Relaxed point defects in Si3Ge20 (Pm-3n)

Each is one defect in a periodic cell, named by the atoms that it adds and removes. Nearby atoms may have rearranged, and its site needn't be the most stable one. Unless it was free, the lattice is the bulk crystal's, which may come from another functional.

One Ge vacancy (Ge79Si12, charge +2), loosely relaxed in r2SCAN:
91
Lattice="10.5156 10.5156 0 10.5156 0 -10.5156 0 10.5156 -10.5156" pbc="T T T"
Ge 15.722 14.5 -19.053
Ge 19.117 19.118 -19.096
Ge 15.771 16.996 -19.049
Ge 13.697 13.549 -17.85
Ge 9.327 10.545 -17.749
Ge 11.861 10.609 -17.717
Ge 17.71 17.706 -17.709
Ge 12.509 15.643 -17.052
Ge 19.036 15.765 -17.027
Si 7.891 10.528 -15.765
Ge 14.555 12.46 -15.775
Ge 17.028 12.497 -15.765
Ge 14.521 19.027 -15.792
Ge 17.003 19.05 -15.783
Si 13.202 10.485 -15.696
Ge 12.493 15.752 -14.554
Ge 19.028 15.783 -14.552
Ge 7.176 7.194 -13.855
Ge 7.211 13.848 -13.851
Ge 13.848 13.837 -13.87
Ge 13.836 17.691 -13.86
Ge 13.854 7.17 -13.827
Ge 9.277 10.517 -13.785
Ge 11.745 10.489 -13.765
Ge 17.698 13.859 -13.843
Si 10.508 5.295 -13.18
Si 10.529 15.771 -13.131
Ge 8.576 8.591 -12.455
Ge 19.076 12.443 -12.453
Ge 8.61 12.451 -12.454
Ge 15.77 14.534 -12.508
Ge 15.764 17.007 -12.513
Ge 12.454 19.097 -12.452
Ge 12.45 8.565 -12.433
Ge 12.456 12.429 -12.45
Ge 10.475 3.312 -11.801
Ge 10.501 7.255 -11.768
Ge 10.535 13.785 -11.749
Ge 10.526 17.767 -11.745
Si 5.277 7.876 -10.521
Si 15.773 7.886 -10.51
Ge 3.294 9.26 -10.514
Ge 7.253 9.272 -10.522
Ge 13.791 9.261 -10.499
Ge 17.764 9.281 -10.512
Ge 7.276 11.737 -10.529
Ge 13.785 11.741 -10.507
Ge 17.734 11.749 -10.53
Ge 3.376 11.764 -10.536
Si 15.767 13.149 -10.515
Si 5.344 13.181 -10.543
Ge 10.257 3.458 -9.349
Ge 10.496 7.273 -9.298
Ge 10.523 13.796 -9.273
Ge 10.531 17.784 -9.266
Ge 8.551 1.904 -8.589
Ge 1.942 8.64 -8.587
Ge 8.576 8.604 -8.583
Ge 12.44 8.559 -8.571
Ge 12.446 12.437 -8.577
Ge 8.583 12.461 -8.586
Ge 5.257 4.027 -8.53
Ge 5.248 6.506 -8.529
Si 10.492 5.329 -7.855
Si 10.52 15.782 -7.886
Ge 7.187 3.358 -7.18
Ge 13.837 7.122 -7.198
Ge 3.324 7.209 -7.175
Ge 7.174 7.206 -7.177
Ge 9.278 10.531 -7.244
Ge 11.753 10.501 -7.237
Ge 7.16 13.838 -7.184
Ge 13.847 13.845 -7.176
Ge 1.984 5.265 -6.497
Ge 8.514 5.288 -6.468
Ge 6.504 1.984 -5.256
Si 7.901 10.527 -5.253
Si 13.145 10.503 -5.254
Ge 4.023 1.979 -5.247
Ge 4.045 8.505 -5.234
Ge 6.512 8.538 -5.241
Ge 1.987 5.255 -4.022
Ge 8.543 5.272 -3.996
Ge 3.338 3.326 -3.308
Ge 7.203 7.199 -3.318
Ge 9.285 10.521 -3.261
Ge 11.76 10.515 -3.253
Ge 5.288 4.041 -2.005
Ge 5.271 6.51 -1.982
Ge 1.906 1.943 -1.879
Ge 8.601 8.593 -1.917

One Ge vacancy (Ge79Si12, charge -2), relaxed in r2SCAN:
91
Lattice="10.5156 10.5156 0 10.5156 0 -10.5156 0 10.5156 -10.5156" pbc="T T T"
Ge 15.567 14.438 -19.104
Ge 15.765 16.946 -19.071
Ge 19.109 19.124 -19.084
Ge 13.153 13.132 -18.413
Ge 9.347 10.528 -17.738
Ge 11.854 10.726 -17.71
Ge 17.683 17.698 -17.721
Ge 12.448 15.543 -17.128
Ge 19.003 15.754 -17.043
Ge 14.424 12.426 -16.012
Si 7.884 10.513 -15.794
Ge 16.944 12.482 -15.799
Ge 14.502 18.999 -15.807
Ge 16.989 19.035 -15.786
Si 13.127 10.412 -15.698
Ge 12.476 15.752 -14.615
Ge 19.033 15.763 -14.55
Ge 13.845 13.801 -13.995
Ge 7.164 7.176 -13.855
Ge 17.7 13.826 -13.865
Ge 7.225 13.855 -13.874
Ge 13.814 17.678 -13.858
Ge 13.841 7.154 -13.818
Ge 9.264 10.501 -13.797
Ge 11.736 10.471 -13.75
Si 10.503 5.236 -13.142
Si 10.535 15.784 -13.147
Ge 15.749 14.499 -12.557
Ge 8.563 8.58 -12.452
Ge 12.469 12.437 -12.49
Ge 8.618 12.451 -12.478
Ge 15.746 16.989 -12.515
Ge 12.437 8.549 -12.421
Ge 19.125 12.479 -12.434
Ge 12.463 19.107 -12.431
Ge 10.486 7.233 -11.764
Ge 10.546 13.792 -11.767
Ge 10.54 3.296 -11.674
Ge 10.526 17.775 -11.743
Ge 7.291 11.751 -10.55
Si 5.367 13.16 -10.599
Si 5.227 7.886 -10.527
Si 15.778 7.894 -10.497
Ge 3.292 9.347 -10.497
Ge 7.226 9.277 -10.527
Ge 13.788 9.26 -10.494
Ge 17.771 9.305 -10.502
Ge 13.794 11.749 -10.535
Ge 17.808 11.792 -10.485
Si 15.791 13.142 -10.532
Ge 3.354 11.866 -10.286
Ge 10.477 7.283 -9.289
Ge 10.514 13.792 -9.276
Ge 10.537 17.806 -9.251
Ge 10.752 3.326 -9.159
Ge 8.728 1.964 -8.578
Ge 12.446 8.539 -8.563
Ge 8.557 8.621 -8.585
Ge 1.923 8.711 -8.552
Ge 12.451 12.436 -8.594
Ge 8.556 12.474 -8.581
Ge 5.279 4.018 -8.537
Ge 5.231 6.505 -8.536
Si 10.436 5.345 -7.888
Si 10.507 15.787 -7.89
Ge 7.235 3.331 -7.212
Ge 13.814 7.049 -7.197
Ge 3.303 7.222 -7.197
Ge 7.154 7.218 -7.186
Ge 9.271 10.546 -7.241
Ge 11.759 10.499 -7.242
Ge 13.857 13.843 -7.186
Ge 7.065 13.854 -7.226
Ge 1.983 5.265 -6.502
Ge 8.496 5.299 -6.487
Ge 6.514 1.985 -5.282
Ge 4.026 1.981 -5.247
Ge 4.023 8.489 -5.227
Ge 6.499 8.548 -5.243
Si 7.89 10.548 -5.248
Si 13.148 10.5 -5.247
Ge 1.978 5.229 -4.012
Ge 8.543 5.289 -4.013
Ge 3.332 3.304 -3.291
Ge 7.198 7.212 -3.318
Ge 9.297 10.546 -3.259
Ge 11.788 10.542 -3.221
Ge 5.3 4.035 -2.03
Ge 5.273 6.508 -1.978
Ge 8.599 8.614 -1.916
Ge 1.973 1.926 -1.783

One Ge vacancy (Ge79Si12, charge -4), loosely relaxed in r2SCAN:
91
Lattice="10.5156 10.5156 0 10.5156 0 -10.5156 0 10.5156 -10.5156" pbc="T T T"
Ge 19.111 19.132 -19.081
Ge 15.658 14.481 -19.007
Ge 15.757 16.974 -19.045
Ge 11.905 10.896 -17.967
Ge 13.514 13.514 -18.013
Ge 9.376 10.53 -17.739
Ge 17.691 17.704 -17.713
Ge 12.525 15.662 -17.06
Ge 19.03 15.767 -17.024
Ge 14.497 12.524 -15.879
Si 7.892 10.528 -15.809
Si 13.127 10.504 -15.836
Ge 16.986 12.499 -15.775
Ge 14.515 19.022 -15.782
Ge 17.001 19.049 -15.78
Ge 12.493 15.75 -14.567
Ge 19.049 15.78 -14.536
Ge 13.849 13.822 -13.889
Ge 7.175 7.19 -13.849
Ge 13.841 7.187 -13.849
Ge 9.268 10.524 -13.8
Ge 11.761 10.511 -13.826
Ge 17.717 13.84 -13.85
Ge 7.183 13.855 -13.837
Ge 13.821 17.683 -13.842
Si 10.518 5.235 -13.141
Si 10.519 15.774 -13.145
Ge 12.432 8.587 -12.463
Ge 12.445 12.438 -12.463
Ge 15.772 14.522 -12.521
Ge 15.76 17.008 -12.503
Ge 8.577 8.595 -12.444
Ge 8.573 12.444 -12.444
Ge 19.136 12.473 -12.443
Ge 12.453 19.095 -12.425
Ge 10.506 7.24 -11.761
Ge 10.513 13.781 -11.76
Ge 10.53 3.302 -11.676
Ge 10.51 17.76 -11.743
Si 5.219 7.886 -10.514
Si 15.767 7.889 -10.502
Ge 7.226 9.279 -10.514
Ge 13.78 9.27 -10.526
Ge 17.762 9.295 -10.501
Ge 3.301 9.355 -10.528
Ge 7.207 11.772 -10.514
Ge 13.795 11.754 -10.53
Ge 17.81 11.782 -10.491
Si 5.195 13.118 -10.511
Si 15.803 13.139 -10.521
Ge 3.063 11.869 -10.128
Ge 10.509 7.22 -9.268
Ge 10.513 13.791 -9.27
Ge 10.539 17.802 -9.254
Ge 10.918 3.089 -9.157
Ge 8.716 1.964 -8.592
Ge 8.584 8.585 -8.594
Ge 12.446 8.565 -8.588
Ge 1.932 8.69 -8.573
Ge 12.454 12.442 -8.589
Ge 8.572 12.451 -8.583
Ge 5.289 4.012 -8.524
Ge 5.253 6.495 -8.526
Si 10.515 5.206 -7.916
Si 10.515 15.793 -7.888
Ge 7.239 3.313 -7.206
Ge 13.82 7.138 -7.19
Ge 3.313 7.219 -7.212
Ge 7.187 7.182 -7.184
Ge 9.276 10.52 -7.247
Ge 11.763 10.502 -7.245
Ge 7.145 13.846 -7.199
Ge 13.86 13.846 -7.182
Ge 1.995 5.272 -6.506
Ge 8.549 5.262 -6.501
Ge 6.509 1.996 -5.262
Ge 4.01 8.543 -5.261
Ge 6.496 8.533 -5.26
Si 7.887 10.533 -5.253
Ge 4.023 1.989 -5.24
Si 13.144 10.504 -5.241
Ge 1.991 5.247 -4.017
Ge 8.529 5.267 -4.016
Ge 3.319 3.312 -3.293
Ge 7.183 7.198 -3.324
Ge 9.284 10.529 -3.267
Ge 11.771 10.53 -3.232
Ge 5.261 4.015 -1.965
Ge 5.249 6.499 -1.984
Ge 8.583 8.599 -1.919
Ge 1.956 1.919 -1.821

One Ge vacancy (Ge79Si12, charge +1, atomic moments summing to 0.5 μB), loosely relaxed in r2SCAN:
91
Lattice="10.5156 10.5156 0 10.5156 0 -10.5156 0 10.5156 -10.5156" pbc="T T T"
Ge 15.723 14.486 -19.079
Ge 19.109 19.119 -19.089
Ge 15.768 16.983 -19.048
Ge 13.674 13.504 -17.902
Ge 9.304 10.545 -17.747
Ge 11.842 10.703 -17.732
Ge 17.702 17.701 -17.709
Ge 12.507 15.62 -17.069
Ge 19.038 15.766 -17.027
Si 7.879 10.524 -15.767
Ge 14.548 12.452 -15.797
Ge 17.027 12.497 -15.771
Ge 14.516 19.02 -15.79
Ge 16.997 19.043 -15.781
Si 13.183 10.482 -15.711
Ge 12.494 15.747 -14.567
Ge 19.035 15.776 -14.545
Ge 7.176 7.187 -13.853
Ge 13.85 13.831 -13.886
Ge 7.214 13.851 -13.855
Ge 13.831 17.686 -13.859
Ge 13.852 7.171 -13.829
Ge 9.274 10.513 -13.791
Ge 11.746 10.486 -13.768
Ge 17.703 13.851 -13.84
Si 10.514 5.277 -13.165
Si 10.532 15.776 -13.135
Ge 8.579 8.587 -12.456
Ge 12.459 12.426 -12.456
Ge 8.617 12.452 -12.462
Ge 15.767 14.528 -12.516
Ge 15.764 17.002 -12.515
Ge 12.449 8.564 -12.432
Ge 19.087 12.445 -12.442
Ge 12.458 19.097 -12.447
Ge 10.498 3.292 -11.775
Ge 10.503 7.248 -11.765
Ge 10.541 13.788 -11.754
Ge 10.529 17.77 -11.741
Si 5.362 13.169 -10.567
Si 5.27 7.878 -10.527
Si 15.771 7.879 -10.509
Ge 3.313 9.291 -10.532
Ge 7.253 9.274 -10.525
Ge 13.79 9.259 -10.496
Ge 17.76 9.277 -10.509
Ge 7.293 11.743 -10.533
Ge 13.781 11.742 -10.508
Ge 17.728 11.749 -10.527
Ge 3.393 11.785 -10.452
Si 15.762 13.15 -10.518
Ge 10.288 3.408 -9.321
Ge 10.496 7.265 -9.293
Ge 10.527 13.803 -9.273
Ge 10.54 17.809 -9.259
Ge 8.531 1.9 -8.578
Ge 8.578 8.604 -8.585
Ge 12.442 8.552 -8.567
Ge 1.942 8.703 -8.591
Ge 12.446 12.438 -8.575
Ge 8.591 12.463 -8.585
Ge 5.246 4.033 -8.531
Ge 5.236 6.515 -8.531
Si 10.488 5.312 -7.863
Si 10.523 15.796 -7.888
Ge 7.173 3.358 -7.181
Ge 13.832 7.108 -7.193
Ge 3.308 7.24 -7.188
Ge 7.169 7.207 -7.181
Ge 9.283 10.53 -7.243
Ge 11.758 10.498 -7.234
Ge 7.156 13.842 -7.191
Ge 13.842 13.852 -7.171
Ge 1.985 5.281 -6.496
Ge 8.509 5.285 -6.476
Ge 6.496 1.987 -5.255
Ge 4.016 1.983 -5.239
Ge 4.039 8.511 -5.235
Ge 6.511 8.541 -5.244
Si 7.907 10.529 -5.249
Si 13.144 10.503 -5.246
Ge 1.989 5.251 -4.016
Ge 8.544 5.276 -4.001
Ge 3.332 3.323 -3.296
Ge 7.202 7.202 -3.32
Ge 9.293 10.524 -3.256
Ge 11.768 10.521 -3.237
Ge 5.292 4.042 -2.015
Ge 5.272 6.508 -1.987
Ge 8.599 8.594 -1.914
Ge 1.95 1.923 -1.835

One Ge vacancy (Ge79Si12, charge -1, atomic moments summing to 0.6 μB), relaxed in r2SCAN:
91
Lattice="10.5156 10.5156 0 10.5156 0 -10.5156 0 10.5156 -10.5156" pbc="T T T"
Ge 15.627 14.457 -19.109
Ge 15.743 16.974 -19.053
Ge 19.109 19.121 -19.086
Ge 13.127 13.145 -18.41
Ge 9.328 10.544 -17.755
Ge 11.842 10.665 -17.703
Ge 17.686 17.696 -17.72
Ge 12.443 15.582 -17.127
Ge 19.012 15.756 -17.037
Ge 14.437 12.422 -16.02
Si 7.885 10.515 -15.79
Ge 16.955 12.477 -15.798
Ge 14.504 19.014 -15.799
Ge 16.989 19.038 -15.786
Si 13.142 10.414 -15.697
Ge 12.473 15.763 -14.618
Ge 19.033 15.76 -14.548
Ge 13.838 13.808 -14.01
Ge 7.168 7.174 -13.859
Ge 17.697 13.825 -13.865
Ge 7.228 13.852 -13.876
Ge 13.817 17.684 -13.86
Ge 13.844 7.148 -13.814
Ge 9.267 10.499 -13.8
Ge 11.739 10.464 -13.754
Si 10.504 5.238 -13.141
Si 10.534 15.785 -13.149
Ge 15.744 14.5 -12.567
Ge 8.565 8.578 -12.455
Ge 8.621 12.448 -12.482
Ge 12.471 12.436 -12.5
Ge 15.748 16.988 -12.519
Ge 12.439 8.546 -12.421
Ge 19.119 12.477 -12.433
Ge 12.464 19.108 -12.432
Ge 10.487 7.234 -11.765
Ge 10.547 13.791 -11.775
Ge 10.525 3.304 -11.671
Ge 10.529 17.773 -11.741
Ge 7.295 11.746 -10.554
Si 5.361 13.146 -10.596
Si 5.232 7.88 -10.525
Si 15.775 7.896 -10.503
Ge 3.292 9.328 -10.492
Ge 7.229 9.273 -10.531
Ge 13.787 9.265 -10.496
Ge 17.768 9.305 -10.504
Ge 13.794 11.752 -10.54
Ge 17.797 11.79 -10.491
Si 15.786 13.148 -10.536
Ge 3.352 11.849 -10.285
Ge 10.478 7.288 -9.293
Ge 10.52 13.796 -9.286
Ge 10.535 17.796 -9.253
Ge 10.726 3.333 -9.163
Ge 8.71 1.975 -8.589
Ge 8.558 8.621 -8.588
Ge 12.44 8.553 -8.567
Ge 1.932 8.678 -8.562
Ge 12.453 12.439 -8.598
Ge 8.566 12.474 -8.593
Ge 5.277 4.02 -8.538
Ge 5.236 6.504 -8.531
Si 10.43 5.35 -7.89
Si 10.51 15.782 -7.889
Ge 7.227 3.334 -7.209
Ge 13.802 7.079 -7.186
Ge 3.307 7.209 -7.186
Ge 7.158 7.217 -7.183
Ge 9.27 10.545 -7.245
Ge 11.757 10.506 -7.241
Ge 7.095 13.844 -7.209
Ge 13.857 13.841 -7.184
Ge 1.981 5.257 -6.494
Ge 8.494 5.297 -6.483
Ge 6.511 1.984 -5.282
Ge 4.024 1.982 -5.242
Ge 4.029 8.482 -5.223
Ge 6.502 8.545 -5.24
Si 7.894 10.543 -5.248
Si 13.142 10.507 -5.243
Ge 1.98 5.226 -4.005
Ge 8.544 5.287 -4.012
Ge 3.335 3.299 -3.279
Ge 7.199 7.209 -3.317
Ge 9.297 10.545 -3.253
Ge 11.786 10.545 -3.213
Ge 5.309 4.033 -2.024
Ge 5.276 6.506 -1.976
Ge 8.601 8.608 -1.914
Ge 1.957 1.936 -1.772

One Ge vacancy (Ge79Si12, charge -3, atomic moments summing to 0.6 μB), relaxed in r2SCAN:
91
Lattice="10.5156 10.5156 0 10.5156 0 -10.5156 0 10.5156 -10.5156" pbc="T T T"
Ge 15.759 16.946 -19.064
Ge 19.109 19.124 -19.085
Ge 15.553 14.436 -19.046
Ge 13.146 13.134 -18.413
Ge 11.857 10.735 -17.761
Ge 9.347 10.531 -17.743
Ge 17.682 17.697 -17.72
Ge 12.5 15.533 -17.122
Ge 19.009 15.755 -17.038
Ge 14.436 12.483 -16.021
Si 7.884 10.518 -15.798
Ge 16.949 12.481 -15.789
Ge 14.503 19.002 -15.8
Ge 16.991 19.038 -15.786
Si 13.136 10.449 -15.727
Ge 12.479 15.751 -14.61
Ge 19.04 15.769 -14.546
Ge 13.849 13.805 -13.977
Ge 7.167 7.181 -13.854
Ge 17.705 13.829 -13.865
Ge 7.211 13.857 -13.86
Ge 13.815 17.676 -13.853
Ge 13.844 7.167 -13.827
Ge 9.266 10.509 -13.8
Ge 11.744 10.483 -13.771
Si 10.51 5.239 -13.143
Si 10.536 15.779 -13.148
Ge 15.754 14.504 -12.552
Ge 8.567 8.585 -12.451
Ge 8.605 12.45 -12.468
Ge 12.464 12.442 -12.488
Ge 15.751 16.993 -12.512
Ge 12.435 8.562 -12.434
Ge 19.128 12.477 -12.441
Ge 12.46 19.102 -12.43
Ge 10.492 7.237 -11.763
Ge 10.537 13.788 -11.765
Ge 10.538 3.296 -11.682
Ge 10.522 17.768 -11.745
Si 5.327 13.155 -10.566
Si 5.227 7.884 -10.523
Si 15.772 7.893 -10.492
Ge 3.293 9.341 -10.505
Ge 7.227 9.278 -10.524
Ge 13.784 9.264 -10.505
Ge 17.768 9.302 -10.502
Ge 7.267 11.758 -10.541
Ge 13.792 11.751 -10.538
Ge 17.808 11.789 -10.491
Si 15.793 13.141 -10.533
Ge 3.295 11.855 -10.281
Ge 10.485 7.266 -9.282
Ge 10.511 13.788 -9.274
Ge 10.537 17.801 -9.254
Ge 10.76 3.282 -9.17
Ge 8.713 1.967 -8.583
Ge 12.449 8.543 -8.57
Ge 8.565 8.611 -8.588
Ge 1.928 8.694 -8.559
Ge 12.452 12.436 -8.594
Ge 8.558 12.467 -8.579
Ge 5.281 4.015 -8.534
Ge 5.24 6.501 -8.532
Si 10.465 5.316 -7.886
Si 10.507 15.786 -7.89
Ge 7.231 3.327 -7.207
Ge 13.809 7.067 -7.191
Ge 3.31 7.217 -7.2
Ge 7.165 7.208 -7.183
Ge 9.275 10.538 -7.245
Ge 11.762 10.496 -7.246
Ge 13.856 13.843 -7.186
Ge 7.081 13.851 -7.219
Ge 1.986 5.267 -6.504
Ge 8.512 5.289 -6.492
Ge 6.51 1.991 -5.273
Si 7.892 10.547 -5.252
Ge 4.024 1.984 -5.245
Ge 4.018 8.508 -5.238
Ge 6.499 8.547 -5.247
Si 13.147 10.498 -5.246
Ge 1.984 5.239 -4.014
Ge 8.541 5.282 -4.012
Ge 3.329 3.311 -3.296
Ge 7.193 7.208 -3.32
Ge 9.293 10.54 -3.263
Ge 11.782 10.537 -3.227
Ge 5.287 4.029 -2.007
Ge 5.267 6.507 -1.976
Ge 8.595 8.608 -1.917
Ge 1.968 1.926 -1.806

One Si vacancy (Ge80Si11, charge +2), relaxed in r2SCAN:
91
Lattice="10.5156 10.5156 0 10.5156 0 -10.5156 0 10.5156 -10.5156" pbc="T T T"
Ge 15.807 14.566 -19.077
Ge 15.763 17.035 -19.051
Ge 19.072 19.107 -19.08
Ge 12.422 12.365 -18.923
Ge 13.848 13.941 -17.752
Ge 9.184 10.522 -17.717
Ge 17.678 17.709 -17.687
Ge 11.642 10.505 -17.368
Ge 12.474 15.832 -17.016
Ge 19.054 15.804 -17.01
Si 7.768 10.53 -15.772
Ge 17.186 12.534 -15.773
Ge 14.793 12.938 -15.776
Ge 14.493 19.043 -15.772
Ge 16.95 19.034 -15.771
Ge 12.472 15.831 -14.531
Ge 19.053 15.801 -14.532
Ge 11.643 10.504 -14.18
Ge 7.161 7.191 -13.855
Ge 7.181 13.85 -13.852
Ge 13.829 7.077 -13.794
Ge 9.185 10.521 -13.829
Ge 13.849 13.943 -13.799
Ge 17.75 13.871 -13.804
Ge 13.827 17.732 -13.814
Si 10.508 5.245 -13.122
Si 10.505 15.787 -13.126
Ge 12.411 8.648 -12.622
Ge 12.425 12.367 -12.628
Ge 8.555 8.591 -12.465
Ge 8.575 12.453 -12.466
Ge 15.805 14.565 -12.469
Ge 15.761 17.035 -12.492
Ge 19.124 12.447 -12.413
Ge 12.444 19.108 -12.38
Ge 10.51 7.276 -11.813
Ge 10.532 13.758 -11.817
Ge 10.536 3.267 -11.702
Ge 10.514 17.763 -11.701
Ge 13.759 9.278 -10.62
Ge 13.771 11.742 -10.627
Si 5.235 7.906 -10.503
Si 15.751 7.905 -10.526
Ge 7.231 9.292 -10.528
Ge 17.747 9.292 -10.5
Ge 7.242 11.76 -10.525
Ge 17.757 11.759 -10.504
Si 5.257 13.127 -10.501
Si 15.772 13.126 -10.531
Ge 3.243 9.279 -10.41
Ge 3.255 11.742 -10.407
Ge 10.516 7.249 -9.329
Ge 10.538 13.784 -9.329
Ge 10.532 3.244 -9.215
Ge 10.512 17.792 -9.216
Ge 12.448 8.594 -8.65
Ge 12.46 12.427 -8.659
Ge 8.575 1.939 -8.565
Ge 5.275 6.473 -8.562
Ge 8.593 8.596 -8.623
Ge 8.611 12.449 -8.618
Ge 5.263 4 -8.54
Ge 1.899 8.648 -8.409
Si 10.508 5.273 -7.905
Si 10.511 15.762 -7.906
Ge 9.315 10.52 -7.293
Ge 11.779 10.511 -7.286
Ge 7.18 3.338 -7.178
Ge 3.317 7.078 -7.237
Ge 7.215 7.176 -7.22
Ge 13.828 7.218 -7.216
Ge 13.844 13.802 -7.212
Ge 7.236 13.874 -7.226
Ge 1.96 5.181 -6.501
Ge 8.535 5.252 -6.496
Ge 3.995 1.98 -5.26
Ge 6.451 2.01 -5.258
Ge 4.238 8.116 -5.257
Ge 6.643 8.52 -5.257
Si 7.997 10.524 -5.257
Si 13.12 10.507 -5.258
Ge 1.959 5.18 -4.015
Ge 8.534 5.251 -4.018
Ge 3.326 3.285 -3.307
Ge 7.213 7.175 -3.294
Ge 9.313 10.519 -3.223
Ge 11.777 10.509 -3.229
Ge 5.261 3.998 -1.976
Ge 5.273 6.471 -1.954
Ge 1.944 1.91 -1.859
Ge 8.593 8.595 -1.89

One Si vacancy (Ge80Si11, charge -2, atomic moments summing to 1.2 μB), relaxed in r2SCAN:
91
Lattice="10.5156 10.5156 0 10.5156 0 -10.5156 0 10.5156 -10.5156" pbc="T T T"
Ge 15.756 16.993 -19.053
Ge 19.066 19.112 -19.097
Ge 12.412 12.354 -18.984
Ge 15.774 14.506 -19.01
Ge 9.231 10.523 -17.756
Ge 17.678 17.699 -17.702
Ge 13.899 13.714 -17.616
Ge 11.69 10.503 -17.425
Ge 12.531 15.695 -17.014
Ge 19.061 15.794 -17.016
Si 7.826 10.522 -15.771
Ge 14.61 12.141 -15.776
Ge 17.063 12.512 -15.774
Ge 14.499 19.013 -15.773
Ge 16.972 19.032 -15.77
Ge 12.53 15.693 -14.535
Ge 19.06 15.792 -14.528
Ge 11.688 10.5 -14.124
Ge 13.876 7.3 -13.918
Ge 13.897 13.712 -13.933
Ge 7.161 7.181 -13.84
Ge 9.23 10.52 -13.788
Ge 17.743 13.849 -13.843
Ge 7.176 13.86 -13.839
Ge 13.821 17.662 -13.834
Si 10.533 5.278 -13.14
Si 10.535 15.756 -13.142
Ge 12.394 8.665 -12.56
Ge 12.411 12.351 -12.566
Ge 15.772 14.504 -12.537
Ge 15.752 16.99 -12.492
Ge 8.549 8.594 -12.445
Ge 8.561 12.451 -12.45
Ge 19.127 12.459 -12.435
Ge 12.455 19.085 -12.42
Ge 10.514 7.279 -11.783
Ge 10.534 13.751 -11.787
Ge 10.537 3.286 -11.733
Ge 10.52 17.75 -11.733
Ge 13.758 9.269 -10.578
Ge 13.764 11.747 -10.583
Si 5.234 7.888 -10.499
Si 15.75 7.888 -10.53
Ge 3.242 9.269 -10.453
Ge 7.229 9.285 -10.505
Ge 17.746 9.285 -10.522
Ge 3.249 11.747 -10.452
Ge 7.234 11.768 -10.506
Ge 17.751 11.767 -10.524
Si 5.248 13.146 -10.498
Si 15.764 13.146 -10.535
Ge 10.521 7.236 -9.295
Ge 10.539 13.802 -9.299
Ge 10.535 3.237 -9.245
Ge 10.516 17.796 -9.245
Ge 8.563 1.937 -8.581
Ge 8.603 8.596 -8.596
Ge 12.456 8.571 -8.611
Ge 8.613 12.461 -8.596
Ge 12.468 12.453 -8.619
Ge 5.256 4.042 -8.541
Ge 5.244 6.529 -8.497
Ge 1.883 8.665 -8.47
Si 10.536 5.242 -7.889
Si 10.536 15.795 -7.891
Ge 9.312 10.528 -7.261
Ge 11.786 10.513 -7.273
Ge 7.177 3.347 -7.191
Ge 13.821 7.149 -7.198
Ge 7.212 7.201 -7.184
Ge 7.229 13.852 -7.188
Ge 13.839 13.874 -7.198
Ge 3.362 7.303 -7.113
Ge 2.015 5.321 -6.5
Ge 8.542 5.262 -6.499
Ge 4.002 2.015 -5.259
Ge 6.474 2.004 -5.258
Ge 6.544 8.547 -5.256
Ge 4.08 8.853 -5.257
Si 7.949 10.537 -5.257
Si 13.149 10.511 -5.259
Ge 2.013 5.319 -4.018
Ge 8.541 5.26 -4.014
Ge 3.322 3.357 -3.321
Ge 7.21 7.199 -3.329
Ge 9.311 10.525 -3.254
Ge 11.784 10.512 -3.243
Ge 5.253 4.04 -1.975
Ge 5.241 6.526 -2.017
Ge 1.951 1.936 -1.899
Ge 8.602 8.593 -1.916

One Si vacancy (Ge80Si11, charge -4), loosely relaxed in r2SCAN:
91
Lattice="10.5156 10.5156 0 10.5156 0 -10.5156 0 10.5156 -10.5156" pbc="T T T"
Ge 19.095 19.117 -19.092
Ge 12.42 12.359 -19.02
Ge 15.77 14.519 -19.027
Ge 15.764 17.003 -19.048
Ge 9.334 10.521 -17.754
Ge 17.691 17.707 -17.703
Ge 13.888 13.752 -17.633
Ge 11.848 10.503 -17.392
Ge 12.519 15.716 -17.017
Ge 19.051 15.785 -17.017
Si 7.891 10.525 -15.772
Ge 14.487 12.14 -15.78
Ge 16.981 12.51 -15.775
Ge 14.52 19.026 -15.773
Ge 17.002 19.048 -15.771
Ge 12.519 15.713 -14.531
Ge 19.05 15.784 -14.527
Ge 11.842 10.494 -14.151
Ge 13.871 7.276 -13.91
Ge 13.886 13.747 -13.921
Ge 7.173 7.188 -13.84
Ge 9.33 10.516 -13.79
Ge 17.721 13.846 -13.848
Ge 7.184 13.85 -13.836
Ge 13.826 17.673 -13.838
Si 10.523 5.268 -13.142
Si 10.523 15.761 -13.148
Ge 8.577 8.598 -12.45
Ge 12.402 8.65 -12.518
Ge 8.584 12.441 -12.457
Ge 12.419 12.353 -12.532
Ge 15.768 14.515 -12.523
Ge 15.761 17 -12.497
Ge 19.118 12.46 -12.443
Ge 12.445 19.086 -12.431
Ge 10.519 7.26 -11.767
Ge 10.539 13.761 -11.779
Ge 10.532 3.281 -11.743
Ge 10.51 17.751 -11.746
Ge 13.771 9.263 -10.554
Ge 13.778 11.749 -10.561
Si 5.245 7.888 -10.508
Si 15.761 7.889 -10.52
Ge 3.254 9.263 -10.476
Ge 7.243 9.28 -10.511
Ge 17.76 9.28 -10.516
Ge 3.262 11.749 -10.475
Ge 7.247 11.765 -10.515
Ge 17.763 11.765 -10.517
Si 5.261 13.142 -10.508
Si 15.776 13.143 -10.526
Ge 10.54 3.249 -9.255
Ge 10.51 7.238 -9.279
Ge 10.535 13.797 -9.291
Ge 10.522 17.779 -9.258
Ge 8.587 1.928 -8.575
Ge 8.589 8.593 -8.582
Ge 12.448 8.572 -8.599
Ge 12.463 12.448 -8.608
Ge 8.605 12.461 -8.59
Ge 5.261 4.033 -8.537
Ge 5.238 6.517 -8.511
Ge 1.89 8.655 -8.508
Si 10.523 5.248 -7.881
Si 10.525 15.786 -7.89
Ge 11.769 10.512 -7.259
Ge 7.185 3.336 -7.194
Ge 7.182 7.207 -7.172
Ge 13.827 7.16 -7.193
Ge 9.284 10.528 -7.243
Ge 7.206 13.848 -7.184
Ge 13.842 13.865 -7.192
Ge 3.356 7.281 -7.118
Ge 2.005 5.306 -6.506
Ge 8.527 5.267 -6.498
Ge 4.017 2.001 -5.259
Ge 6.497 1.989 -5.258
Ge 6.426 8.552 -5.256
Ge 3.894 8.936 -5.254
Si 7.883 10.529 -5.257
Si 13.151 10.509 -5.258
Ge 2.004 5.305 -4.014
Ge 8.527 5.266 -4.014
Ge 3.324 3.349 -3.326
Ge 7.179 7.205 -3.34
Ge 9.281 10.525 -3.271
Ge 11.766 10.51 -3.257
Ge 5.259 4.029 -1.98
Ge 5.237 6.514 -2.002
Ge 1.945 1.93 -1.911
Ge 8.589 8.588 -1.93
